Computed properties of NaCu2CaYS4 (P-42m)

This crystal was derived from Na3CaYSe4 (P-43m; itself a randomly generated crystal) by replacing Se by S, then replacing 66.7% of the Na by Cu in an ordered pattern.

How was it computed?
r2SCAN: meta-GGA DFT (VASP), gave the structure
PBEsol: plane-wave DFT (VASP), relaxed for itself
PET-OMAD-S: machine-learned potential, relaxed for itself

Computing times, on virtual CPUs of a shared Intel Xeon server
Method | k-points | One run
r2SCAN (VASP) | 4×4×4 | not given
r2SCAN (GPAW) | 4×4×4 | 3.4 min on 4 CPUs
PBEsol (VASP) | 4×4×4 | not given
PET-OMAD-S | n/a | under 1 s on 1 CPU
One run is the wall time to compute the 9-atom cell from scratch, at fixed geometry with those k-points, plus any analysis of its bands, orbitals and charges, which differs between methods.

A machine-learned potential finds that this structure, once disturbed, distorts and gains at least 219 meV per atom. The formation energy's elemental references include the S8 molecule.

Where are the atoms?
{"space_group": "P-42m (No. 111)", "abc_angstrom": [5.877, 5.877, 6.15], "angles": [90, 90, 90], "sites": [["Cu", "2e", 0, 0.5, 0], ["Na", "1c", 0, 0, 0.5], ["Ca", "1a", 0, 0, 0], ["S", "4n", 0.2648, 0.2648, 0.2184], ["Y", "1b", 0.5, 0.5, 0.5]]}

What does the calculation predict?
Band gap (eV): r2SCAN gives 1.61, PBEsol gives 1.25
Formation energy (eV/atom): r2SCAN gives −1.207, PBEsol gives −1.027, PET-OMAD-S gives −1.049
Volume per atom (Å³): r2SCAN gives 23.60, PBEsol gives 22.90, PET-OMAD-S gives 22.88
Harmonic-mean electron mass (m_e): r2SCAN gives 0.362, PBEsol gives 0.328

In r2SCAN the gap is indirect; the valence edge is mainly Cu d and S p; the conduction edge is mainly Cu s and S s.

What is known of its stability?
At 0 K, PET-OMAD-S finds almost no stiffness against one strain.